Relaxed surfaces of Ge34Sb5 (P-1)

Miller indices refer to the conventional cell with roughly a = 7.0 Å, b = 8.1 Å, c = 35.0 Å, alpha = 86.7°, beta = 87.9°, gamma = 73.2°. A slab's termination, or an adsorbate's site, needn't be the most stable one. Unless it was free, the lattice is the bulk crystal's, which may come from another functional.

A (001) slab (68 Ge and 10 Sb atoms), relaxed in r2SCAN+rVV10:
78
Lattice="6.9519 0 0 2.278 7.7282 0 0 0 47.7712" pbc="T T F"
Ge 5.4 6.641 7.287
Sb 8.12 6.406 7.526
Sb 7.053 2.602 7.552
Ge 5.035 4.252 8.019
Ge 6.898 0.487 9.152
Ge 8.13 4.372 9.191
Ge 4.541 7.403 9.516
Ge 3.449 3.626 9.704
Ge 3.45 1.429 10.767
Ge 4.478 5.434 11.077
Ge 5.76 0.83 11.272
Ge 6.837 4.669 11.28
Ge 6.978 2.547 12.535
Sb 8.501 6.288 12.547
Ge 2.342 1.805 12.92
Sb 4.548 7.123 14.031
Sb 3.571 3.851 14.083
Ge 5.92 2.819 14.734
Ge 7.075 6.712 14.756
Ge 5.918 0.738 16.036
Ge 7.046 4.594 16.017
Ge 1.277 0.014 16.442
Ge 2.398 3.877 16.467
Ge 2.435 1.767 17.716
Ge 3.552 5.643 17.725
Ge 5.872 4.946 18.145
Ge 4.748 1.082 18.162
Ge 5.895 2.845 19.424
Ge 7.029 6.699 19.421
Ge 1.257 2.13 19.844
Ge 2.392 6 19.856
Ge 1.266 0.03 21.124
Ge 2.408 3.891 21.119
Ge 5.861 7.057 21.55
Ge 4.726 3.193 21.552
Ge 4.734 1.087 22.822
Ge 5.873 4.953 22.822
Ge 8.19 4.249 23.249
Ge 7.05 0.385 23.251
Ge 1.249 2.145 24.52
Ge 2.387 6.009 24.523
Ge 3.565 1.443 24.949
Ge 4.704 5.305 24.949
Ge 4.716 3.201 26.221
Ge 5.852 7.065 26.219
Ge 7.034 2.499 26.647
Ge 8.169 6.367 26.652
Ge 7.042 0.4 27.928
Ge 8.185 4.258 27.916
Ge 3.549 3.559 28.35
Ge 4.682 7.413 28.348
Ge 3.551 1.448 29.609
Ge 4.706 5.312 29.626
Ge 7.025 4.615 30.047
Ge 5.864 0.763 30.055
Ge 7.022 2.516 31.329
Ge 8.18 6.381 31.304
Ge 2.382 1.792 31.735
Ge 3.531 5.664 31.754
Ge 3.502 3.546 33.015
Ge 4.657 7.439 33.037
Sb 6.029 3.135 33.74
Sb 7.006 6.407 33.689
Ge 5.958 0.725 34.851
Sb 2.076 3.97 35.224
Ge 3.599 7.711 35.237
Ge 2.54 1.7 36.5
Ge 3.74 5.589 36.491
Ge 6.099 4.824 36.694
Ge 4.85 1.101 37.004
Ge 7.128 6.633 38.067
Ge 6.037 2.855 38.255
Ge 1.402 2.043 38.62
Ge 2.448 5.886 38.581
Ge 5.542 6.006 39.752
Sb 2.457 3.853 40.245
Sb 3.524 7.656 40.219
Ge 5.178 3.617 40.485
